Relaxed structures from a DFT study of V on Rh's site at the intrinsic stacking fault on (111) in Rh (Fm-3m)

They can include metastable forms and reference structures, such as a clean host or a free molecule. Learned potentials proposed many of the starting structures, and made any amorphous part.

A guest at one site (Rh131V), relaxed in r2SCAN:
132
Lattice="8.0634 -4.6554 0 0 9.3109 0 0 0 24.1441" pbc="T T T"
Rh 4.032 -2.327 -0.002
Rh 6.72 -2.328 -0.002
Rh 0 0 -0.001
Rh 2.687 0 -0.001
Rh 5.375 0 -0.002
Rh 1.344 2.327 -0.001
Rh 4.031 2.327 -0.002
Rh 6.719 2.328 -0.002
Rh 0 4.655 -0.002
Rh 2.687 4.655 -0.002
Rh 5.376 4.655 -0.002
Rh 1.344 6.984 -0.002
Rh 5.376 -3.104 2.192
Rh 1.344 -0.775 2.195
Rh 4.035 -0.778 2.197
Rh 6.72 -0.776 2.192
Rh 0 1.552 2.195
Rh 2.687 1.552 2.195
Rh 5.376 1.552 2.192
Rh 1.344 3.883 2.197
Rh 4.032 3.88 2.192
Rh 6.716 3.878 2.197
Rh 0 6.207 2.192
Rh 2.688 6.207 2.192
Rh 6.721 -3.879 4.389
Rh 2.687 -1.55 4.389
Rh 5.375 -1.552 4.388
Rh 1.344 0.776 4.398
Rh 4.03 0.776 4.389
Rh 6.72 0.776 4.389
Rh 0.001 3.102 4.389
Rh 2.687 3.102 4.389
Rh 5.376 3.104 4.388
Rh 1.344 5.431 4.388
Rh 4.032 5.431 4.389
Rh 0.001 7.761 4.389
Rh 4.029 -2.327 6.589
Rh 6.709 -2.322 6.569
Rh 0.002 0.001 6.597
Rh 2.686 0.001 6.597
Rh 5.373 0.002 6.589
Rh 1.344 2.325 6.597
Rh 4.042 2.334 6.569
Rh 6.723 2.329 6.589
Rh -0.001 4.652 6.589
Rh 2.689 4.652 6.589
Rh 5.378 4.658 6.589
Rh 1.344 6.971 6.569
Rh 5.381 -3.103 8.782
Rh 1.344 -0.751 8.818
Rh 4.034 -0.777 8.779
Rh 6.722 -0.781 8.782
Rh 0.022 1.539 8.818
Rh 2.666 1.539 8.818
Rh 5.37 1.552 8.782
Rh 1.344 3.882 8.779
Rh 4.03 3.875 8.782
Rh 6.718 3.878 8.779
Rh 0.003 6.212 8.782
Rh 2.685 6.212 8.782
Rh 6.75 -3.885 10.966
Rh 5.376 -1.552 10.966
Rh 2.678 -1.523 10.966
V 1.344 0.776 11.001
Rh 4.002 0.77 10.966
Rh 6.72 0.776 10.969
Rh 0.02 3.08 10.966
Rh 2.668 3.08 10.966
Rh 5.375 3.103 10.966
Rh 1.344 5.432 10.966
Rh 4.032 5.431 10.969
Rh 0.01 7.788 10.966
Rh 1.344 -0.769 13.132
Rh 0.006 1.549 13.132
Rh 2.682 1.549 13.132
Rh 5.38 -3.105 13.171
Rh 4.037 -0.779 13.176
Rh 6.723 -0.779 13.171
Rh 5.371 1.55 13.171
Rh 1.344 3.886 13.176
Rh 4.028 3.877 13.171
Rh 6.714 3.876 13.176
Rh 0.001 6.212 13.171
Rh 2.687 6.212 13.171
Rh 5.38 -1.554 15.363
Rh 2.689 -1.547 15.36
Rh 1.344 0.776 15.35
Rh 4.029 0.772 15.36
Rh 6.72 0.776 15.361
Rh 0.005 3.103 15.36
Rh 2.683 3.103 15.36
Rh 5.372 3.101 15.363
Rh 8.062 3.108 15.36
Rh 1.344 5.436 15.363
Rh 4.032 5.431 15.361
Rh 6.723 5.428 15.36
Rh 4.033 -2.328 17.554
Rh 6.72 -2.328 17.554
Rh 0.001 0 17.551
Rh 2.687 0 17.551
Rh 5.376 -0.001 17.554
Rh 1.344 2.327 17.551
Rh 4.031 2.327 17.554
Rh 6.718 2.328 17.554
Rh 0 4.656 17.554
Rh 2.687 4.656 17.554
Rh 5.375 4.655 17.554
Rh 1.344 6.984 17.554
Rh 5.375 -3.103 19.751
Rh 1.344 -0.775 19.752
Rh 4.031 -0.776 19.752
Rh 6.719 -0.775 19.751
Rh 0.001 1.552 19.752
Rh 2.687 1.552 19.752
Rh 5.377 1.552 19.751
Rh 1.344 3.879 19.752
Rh 4.033 3.88 19.751
Rh 6.72 3.88 19.752
Rh 0 6.206 19.751
Rh 2.688 6.206 19.751
Rh 6.719 -3.879 21.947
Rh 2.688 -1.552 21.947
Rh 5.375 -1.552 21.948
Rh 1.344 0.776 21.946
Rh 4.032 0.776 21.947
Rh 6.72 0.776 21.947
Rh 0 3.104 21.947
Rh 2.688 3.104 21.947
Rh 5.376 3.104 21.948
Rh 1.344 5.431 21.948
Rh 4.032 5.431 21.947
Rh 0 7.759 21.947

A guest at one site (Rh131V), relaxed in r2SCAN:
132
Lattice="8.0634 -4.6554 0 0 9.3109 0 0 0 24.1441" pbc="T T T"
Rh 4.032 -2.328 -0.002
Rh 6.72 -2.328 -0.002
Rh 2.688 0.001 0
Rh 5.378 -0.001 0.002
Rh 1.345 2.327 0
Rh 4.031 2.327 0
Rh 6.719 2.328 -0.002
Rh 0 4.655 -0.002
Rh 2.688 4.658 0.002
Rh 5.376 4.655 -0.002
Rh 8.062 4.654 0.002
Rh 1.344 6.983 -0.002
Rh 5.376 -3.104 2.194
Rh 1.344 -0.775 2.192
Rh 4.032 -0.775 2.192
Rh 6.72 -0.776 2.195
Rh 0 1.552 2.192
Rh 2.688 1.552 2.2
Rh 5.375 1.552 2.192
Rh 1.344 3.879 2.192
Rh 4.031 3.879 2.192
Rh 6.719 3.879 2.195
Rh 0 6.207 2.194
Rh 2.688 6.208 2.195
Rh 6.723 -3.877 4.391
Rh 5.371 -1.55 4.391
Rh 8.056 -1.548 4.375
Rh 1.347 0.777 4.394
Rh 4.029 0.777 4.394
Rh 6.716 0.779 4.391
Rh 2.688 3.101 4.394
Rh 5.383 3.108 4.375
Rh 1.343 5.427 4.391
Rh 4.033 5.427 4.391
Rh 0.004 7.761 4.391
Rh 2.688 7.751 4.375
Rh 6.721 -2.326 6.59
Rh 2.688 0.019 6.609
Rh 5.377 -0.001 6.587
Rh 8.063 -0.002 6.59
Rh 1.36 2.318 6.609
Rh 4.015 2.318 6.609
Rh 6.718 2.329 6.59
Rh 2.688 4.657 6.587
Rh 5.376 4.654 6.59
Rh 8.062 4.654 6.587
Rh 1.346 6.983 6.59
Rh 4.03 6.983 6.59
Rh 5.376 -3.104 8.78
Rh 6.72 -0.776 8.777
Rh 1.366 -0.741 8.776
Rh 4.01 -0.741 8.776
Rh 0.042 1.553 8.776
V 2.688 1.552 8.821
Rh 5.334 1.553 8.776
Rh 1.364 3.843 8.776
Rh 4.012 3.843 8.776
Rh 6.719 3.879 8.777
Rh 0 6.207 8.78
Rh 2.688 6.208 8.777
Rh 1.351 0.78 10.937
Rh 4.024 0.78 10.937
Rh 2.688 3.095 10.937
Rh 6.721 -3.88 10.961
Rh 5.375 -1.55 10.961
Rh 8.061 -1.55 10.966
Rh 6.718 0.776 10.961
Rh 5.378 3.105 10.966
Rh 1.345 5.43 10.961
Rh 4.031 5.43 10.961
Rh 0.001 7.761 10.961
Rh 2.688 7.756 10.966
Rh 5.376 -3.104 13.172
Rh 8.062 -3.102 13.173
Rh 4.031 -0.778 13.173
Rh 6.718 -0.775 13.174
Rh 2.688 1.552 13.164
Rh 5.377 1.554 13.173
Rh 1.342 3.88 13.173
Rh 4.034 3.88 13.173
Rh 6.721 3.88 13.174
Rh 0 6.207 13.172
Rh 2.688 6.206 13.174
Rh 1.345 8.533 13.173
Rh 6.721 -3.878 15.361
Rh 2.688 -1.553 15.368
Rh 5.374 -1.552 15.361
Rh 1.345 0.777 15.359
Rh 4.031 0.777 15.359
Rh 6.718 0.777 15.361
Rh -0.001 3.104 15.368
Rh 2.688 3.102 15.359
Rh 5.376 3.104 15.368
Rh 1.343 5.43 15.361
Rh 4.032 5.43 15.361
Rh 0.002 7.759 15.361
Rh 4.032 -2.327 17.555
Rh 6.72 -2.328 17.555
Rh 0.001 0 17.554
Rh 2.688 0.001 17.555
Rh 5.375 0 17.554
Rh 1.345 2.327 17.555
Rh 4.031 2.327 17.555
Rh 6.719 2.327 17.555
Rh 0 4.655 17.555
Rh 2.688 4.655 17.554
Rh 5.375 4.655 17.555
Rh 1.344 6.984 17.555
Rh 5.376 -3.104 19.752
Rh 1.344 -0.776 19.753
Rh 4.032 -0.776 19.753
Rh 6.719 -0.776 19.754
Rh 0 1.552 19.753
Rh 2.688 1.552 19.753
Rh 5.376 1.552 19.753
Rh 1.344 3.88 19.753
Rh 4.032 3.88 19.753
Rh 6.72 3.88 19.754
Rh 0 6.207 19.752
Rh 2.688 6.207 19.754
Rh 6.72 -3.88 21.949
Rh 2.688 -1.551 21.949
Rh 5.375 -1.552 21.949
Rh 1.344 0.776 21.948
Rh 4.031 0.776 21.948
Rh 6.719 0.776 21.949
Rh 0.001 3.103 21.949
Rh 2.688 3.103 21.948
Rh 5.375 3.103 21.949
Rh 1.344 5.431 21.949
Rh 4.032 5.431 21.949
Rh 0 7.759 21.949

A guest at one site (Rh131V), relaxed in r2SCAN:
132
Lattice="8.0634 -4.6554 0 0 9.3109 0 0 0 24.1441" pbc="T T T"
Rh 4.031 -2.327 0
Rh 6.72 -2.328 -0.002
Rh 0 0 0.006
Rh 2.687 0 -0.002
Rh 5.376 0 0
Rh 1.344 2.327 -0.002
Rh 4.032 2.328 0
Rh 6.72 2.328 -0.002
Rh 0 4.655 0
Rh 2.688 4.655 0
Rh 5.376 4.655 -0.002
Rh 1.344 6.983 -0.002
Rh 5.367 -3.099 2.179
Rh 1.341 -0.774 2.199
Rh 4.028 -0.773 2.196
Rh 6.718 -0.781 2.196
Rh 0 1.548 2.199
Rh 2.696 1.557 2.179
Rh 5.38 1.553 2.196
Rh 1.345 3.875 2.196
Rh 4.035 3.883 2.196
Rh 6.722 3.881 2.199
Rh 0 6.198 2.179
Rh 2.683 6.209 2.196
Rh 6.737 -3.89 4.414
Rh 2.69 -1.553 4.389
Rh 5.375 -1.555 4.391
Rh 1.326 0.766 4.414
Rh 4.03 0.778 4.391
Rh 6.722 0.776 4.391
Rh 0 3.106 4.389
Rh 2.689 3.101 4.391
Rh 5.374 3.103 4.389
Rh 1.341 5.432 4.391
Rh 4.034 5.434 4.391
Rh 0 7.779 4.414
Rh 6.738 -2.361 6.584
Rh 4.031 -2.327 6.584
V 0 0 6.583
Rh 2.65 0.001 6.584
Rh 5.376 0 6.584
Rh 1.326 2.295 6.584
Rh 4.033 2.328 6.584
Rh 6.739 2.36 6.584
Rh 0 4.654 6.584
Rh 2.688 4.655 6.584
Rh 5.413 4.656 6.584
Rh 1.325 7.015 6.584
Rh 1.322 -0.764 8.746
Rh 0 1.527 8.746
Rh 6.741 3.892 8.746
Rh 5.373 -3.102 8.772
Rh 4.029 -0.778 8.771
Rh 6.723 -0.778 8.771
Rh 2.691 1.554 8.772
Rh 5.376 1.555 8.771
Rh 1.341 3.878 8.771
Rh 4.035 3.878 8.771
Rh 0 6.204 8.772
Rh 2.688 6.211 8.771
Rh 6.722 -3.881 10.958
Rh 2.694 -1.555 10.981
Rh 5.378 -1.553 10.961
Rh 1.342 0.775 10.958
Rh 4.03 0.775 10.961
Rh 6.719 0.778 10.961
Rh 0 3.111 10.981
Rh 2.686 3.103 10.961
Rh 5.369 3.1 10.981
Rh 1.344 5.434 10.961
Rh 4.034 5.43 10.961
Rh 0 7.761 10.958
Rh 5.374 -3.102 13.175
Rh 1.344 -0.776 13.17
Rh 4.031 -0.776 13.176
Rh 6.719 -0.776 13.176
Rh 0 1.552 13.17
Rh 2.69 1.553 13.175
Rh 5.376 1.552 13.176
Rh 1.344 3.879 13.176
Rh 4.032 3.88 13.176
Rh 6.719 3.879 13.17
Rh 0 6.205 13.175
Rh 2.687 6.207 13.176
Rh 6.72 -3.88 15.363
Rh 2.688 -1.552 15.366
Rh 5.376 -1.552 15.365
Rh 1.343 0.775 15.363
Rh 4.032 0.776 15.365
Rh 6.719 0.776 15.365
Rh 0 3.104 15.366
Rh 2.688 3.104 15.365
Rh 5.375 3.103 15.366
Rh 1.344 5.432 15.365
Rh 4.032 5.431 15.365
Rh 0 7.76 15.363
Rh 4.032 -2.328 17.558
Rh 6.72 -2.329 17.557
Rh 0 0 17.555
Rh 2.687 0 17.557
Rh 5.376 0 17.556
Rh 1.344 2.327 17.557
Rh 4.032 2.328 17.558
Rh 6.72 2.328 17.557
Rh 0 4.656 17.558
Rh 2.688 4.655 17.556
Rh 5.376 4.656 17.557
Rh 1.343 6.984 17.557
Rh 5.376 -3.104 19.754
Rh 1.344 -0.776 19.754
Rh 4.032 -0.776 19.755
Rh 6.72 -0.776 19.755
Rh 0 1.552 19.754
Rh 2.688 1.552 19.754
Rh 5.375 1.552 19.755
Rh 1.344 3.88 19.755
Rh 4.032 3.879 19.755
Rh 6.72 3.88 19.754
Rh 0 6.207 19.754
Rh 2.688 6.207 19.755
Rh 5.375 -1.552 21.948
Rh 4.032 0.776 21.948
Rh 6.72 0.776 21.948
Rh 2.688 3.103 21.948
Rh 1.344 5.431 21.948
Rh 4.032 5.432 21.948
Rh 6.721 -3.88 21.95
Rh 2.69 -1.553 21.952
Rh 1.343 0.775 21.95
Rh 0 3.106 21.952
Rh 5.374 3.103 21.952
Rh 0 7.76 21.95

A guest at one site (Rh131V), relaxed in r2SCAN:
132
Lattice="8.0634 -4.6554 0 0 9.3109 0 0 0 24.1441" pbc="T T T"
Rh 4.029 -2.326 0.003
Rh 6.722 -2.326 0.003
Rh 2.688 0.02 0.026
Rh 5.378 -0.001 0.002
Rh 1.361 2.318 0.026
Rh 4.014 2.318 0.026
Rh 6.717 2.33 0.003
Rh 0 4.652 0.003
Rh 2.688 4.658 0.002
Rh 5.376 4.652 0.003
Rh 8.061 4.654 0.002
Rh 1.347 6.984 0.003
Rh 5.376 -3.104 2.192
Rh 6.72 -0.776 2.192
Rh 1.363 -0.743 2.192
Rh 4.013 -0.743 2.192
Rh 0.038 1.552 2.192
V 2.688 1.552 2.191
Rh 5.337 1.552 2.192
Rh 1.363 3.846 2.192
Rh 4.012 3.846 2.192
Rh 6.719 3.879 2.192
Rh 0 6.207 2.192
Rh 2.688 6.208 2.192
Rh 8.062 -1.551 4.383
Rh 5.377 -1.549 4.383
Rh 1.362 0.786 4.359
Rh 4.014 0.786 4.359
Rh 6.718 0.774 4.383
Rh 2.688 3.083 4.359
Rh 5.377 3.105 4.383
Rh 8.062 3.107 4.383
Rh 1.347 5.431 4.383
Rh 4.029 5.431 4.383
Rh 6.722 5.429 4.383
Rh 2.688 7.757 4.383
Rh 4.033 -2.323 6.58
Rh 6.724 -2.331 6.58
Rh 2.688 0.003 6.577
Rh 5.384 -0.005 6.598
Rh 1.346 2.326 6.577
Rh 4.029 2.326 6.577
Rh 6.716 2.324 6.58
Rh 0.005 4.654 6.58
Rh 2.688 4.665 6.598
Rh 5.371 4.654 6.58
Rh 8.055 4.65 6.598
Rh 1.343 6.988 6.58
Rh 5.376 -3.104 8.775
Rh 1.344 -0.775 8.776
Rh 4.031 -0.775 8.776
Rh 6.721 -0.777 8.775
Rh 0.001 1.552 8.776
Rh 2.688 1.552 8.767
Rh 5.375 1.552 8.776
Rh 1.344 3.879 8.776
Rh 4.032 3.879 8.776
Rh 6.718 3.879 8.775
Rh 0 6.207 8.775
Rh 2.688 6.209 8.775
Rh 6.72 -3.879 10.966
Rh 5.375 -1.551 10.966
Rh 8.062 -1.551 10.961
Rh 1.345 0.777 10.963
Rh 4.03 0.777 10.963
Rh 6.719 0.776 10.966
Rh 2.688 3.102 10.963
Rh 5.377 3.105 10.961
Rh 1.344 5.431 10.966
Rh 4.031 5.431 10.966
Rh 0.001 7.76 10.966
Rh 2.688 7.757 10.961
Rh 5.376 -3.104 13.175
Rh 1.344 -0.776 13.175
Rh 4.032 -0.776 13.175
Rh 6.719 -0.776 13.177
Rh 0 1.552 13.175
Rh 2.688 1.552 13.172
Rh 5.375 1.552 13.175
Rh 1.344 3.879 13.175
Rh 4.032 3.879 13.175
Rh 6.72 3.88 13.177
Rh 0 6.207 13.175
Rh 2.688 6.207 13.177
Rh 6.719 -3.88 15.366
Rh 2.688 -1.551 15.365
Rh 5.376 -1.552 15.366
Rh 1.344 0.776 15.365
Rh 4.031 0.776 15.365
Rh 6.72 0.776 15.366
Rh 0 3.103 15.365
Rh 2.688 3.103 15.365
Rh 5.375 3.103 15.365
Rh 1.344 5.431 15.366
Rh 4.032 5.431 15.366
Rh 0 7.759 15.366
Rh 4.031 -2.328 17.556
Rh 6.72 -2.327 17.556
Rh 2.688 0.001 17.558
Rh 5.377 -0.001 17.561
Rh 1.345 2.327 17.558
Rh 4.031 2.327 17.558
Rh 6.719 2.328 17.556
Rh 0 4.655 17.556
Rh 2.688 4.657 17.561
Rh 5.376 4.655 17.556
Rh 8.062 4.655 17.561
Rh 1.344 6.983 17.556
Rh 5.376 -3.104 19.755
Rh 1.344 -0.776 19.754
Rh 4.031 -0.776 19.754
Rh 6.718 -0.775 19.755
Rh 0 1.552 19.754
Rh 2.688 1.552 19.762
Rh 5.375 1.552 19.754
Rh 1.344 3.879 19.754
Rh 4.032 3.879 19.754
Rh 6.721 3.88 19.755
Rh 0 6.207 19.755
Rh 2.688 6.206 19.755
Rh 8.055 -1.547 21.935
Rh 5.384 3.109 21.935
Rh 2.688 7.749 21.935
Rh 6.723 -3.877 21.953
Rh 5.371 -1.55 21.953
Rh 1.347 0.778 21.956
Rh 4.029 0.778 21.956
Rh 6.716 0.779 21.953
Rh 2.688 3.1 21.956
Rh 1.343 5.427 21.953
Rh 4.032 5.427 21.953
Rh 0.004 7.761 21.953

A guest at one site (Rh131V), relaxed in r2SCAN:
132
Lattice="8.0634 -4.6554 0 0 9.3109 0 0 0 24.1441" pbc="T T T"
Rh 6.739 -2.361 -0.002
Rh 4.032 -2.328 -0.002
V 0 0 -0.002
Rh 2.649 0 -0.002
Rh 5.376 0 -0.002
Rh 1.325 2.295 -0.002
Rh 4.032 2.328 -0.002
Rh 6.739 2.361 -0.002
Rh 0 4.655 -0.002
Rh 2.688 4.655 -0.002
Rh 5.414 4.655 -0.002
Rh 1.325 7.016 -0.002
Rh 5.374 -3.102 2.189
Rh 1.326 -0.766 2.165
Rh 4.029 -0.778 2.188
Rh 6.723 -0.777 2.188
Rh 0 1.531 2.165
Rh 2.69 1.553 2.189
Rh 5.375 1.555 2.188
Rh 1.341 3.878 2.188
Rh 4.034 3.877 2.188
Rh 6.738 3.89 2.165
Rh 0 6.205 2.189
Rh 2.688 6.211 2.188
Rh 6.722 -3.881 4.38
Rh 2.697 -1.557 4.401
Rh 5.38 -1.554 4.383
Rh 1.341 0.774 4.38
Rh 4.028 0.773 4.383
Rh 6.719 0.781 4.383
Rh 0 3.114 4.401
Rh 2.683 3.102 4.383
Rh 5.366 3.098 4.401
Rh 1.345 5.436 4.383
Rh 4.036 5.428 4.383
Rh 0 7.762 4.38
Rh 4.032 -2.328 6.583
Rh 6.72 -2.328 6.585
Rh 0 0 6.575
Rh 2.687 0 6.585
Rh 5.376 0 6.583
Rh 1.343 2.327 6.585
Rh 4.032 2.328 6.583
Rh 6.72 2.328 6.585
Rh 0 4.656 6.583
Rh 2.688 4.655 6.583
Rh 5.376 4.655 6.585
Rh 1.344 6.984 6.585
Rh 5.373 -3.102 8.772
Rh 1.343 -0.775 8.774
Rh 4.032 -0.776 8.777
Rh 6.72 -0.776 8.777
Rh 0 1.551 8.774
Rh 2.69 1.553 8.772
Rh 5.375 1.552 8.777
Rh 1.344 3.88 8.777
Rh 4.032 3.879 8.777
Rh 6.72 3.88 8.774
Rh 0 6.205 8.772
Rh 2.688 6.207 8.777
Rh 6.72 -3.88 10.964
Rh 2.687 -1.551 10.966
Rh 5.376 -1.552 10.965
Rh 1.343 0.776 10.964
Rh 4.031 0.776 10.965
Rh 6.72 0.776 10.965
Rh 0 3.102 10.966
Rh 2.688 3.103 10.965
Rh 5.377 3.104 10.966
Rh 1.344 5.431 10.965
Rh 4.032 5.432 10.965
Rh 0 7.76 10.964
Rh 5.377 -3.104 13.175
Rh 1.343 -0.776 13.176
Rh 4.031 -0.776 13.176
Rh 6.72 -0.776 13.176
Rh 0 1.551 13.176
Rh 2.687 1.551 13.175
Rh 5.376 1.552 13.176
Rh 1.344 3.879 13.176
Rh 4.032 3.879 13.176
Rh 6.72 3.88 13.176
Rh 0 6.209 13.175
Rh 2.688 6.208 13.176
Rh 6.72 -3.88 15.367
Rh 2.69 -1.553 15.369
Rh 5.375 -1.552 15.364
Rh 1.343 0.775 15.367
Rh 4.032 0.776 15.364
Rh 6.72 0.776 15.364
Rh 0 3.106 15.369
Rh 2.688 3.104 15.364
Rh 5.373 3.102 15.369
Rh 1.344 5.431 15.364
Rh 4.032 5.431 15.364
Rh 0 7.76 15.367
Rh 4.032 -2.328 17.557
Rh 6.72 -2.328 17.556
Rh 0 0 17.565
Rh 2.687 0 17.556
Rh 5.376 0 17.558
Rh 1.344 2.327 17.556
Rh 4.032 2.328 17.557
Rh 6.72 2.328 17.556
Rh 0 4.655 17.557
Rh 2.688 4.655 17.558
Rh 5.376 4.656 17.556
Rh 1.343 6.984 17.556
Rh 5.366 -3.098 19.74
Rh 2.697 1.557 19.74
Rh 0 6.196 19.74
Rh 1.341 -0.774 19.761
Rh 4.028 -0.773 19.758
Rh 6.719 -0.781 19.758
Rh 0 1.549 19.761
Rh 5.38 1.554 19.758
Rh 1.345 3.875 19.758
Rh 4.036 3.883 19.758
Rh 6.722 3.881 19.761
Rh 2.683 6.209 19.758
Rh 6.738 -3.89 21.976
Rh 2.69 -1.553 21.952
Rh 5.375 -1.555 21.953
Rh 1.326 0.766 21.976
Rh 4.029 0.778 21.953
Rh 6.723 0.777 21.953
Rh 0 3.106 21.952
Rh 2.688 3.1 21.953
Rh 5.374 3.102 21.952
Rh 1.341 5.433 21.953
Rh 4.034 5.433 21.953
Rh 0 7.78 21.976
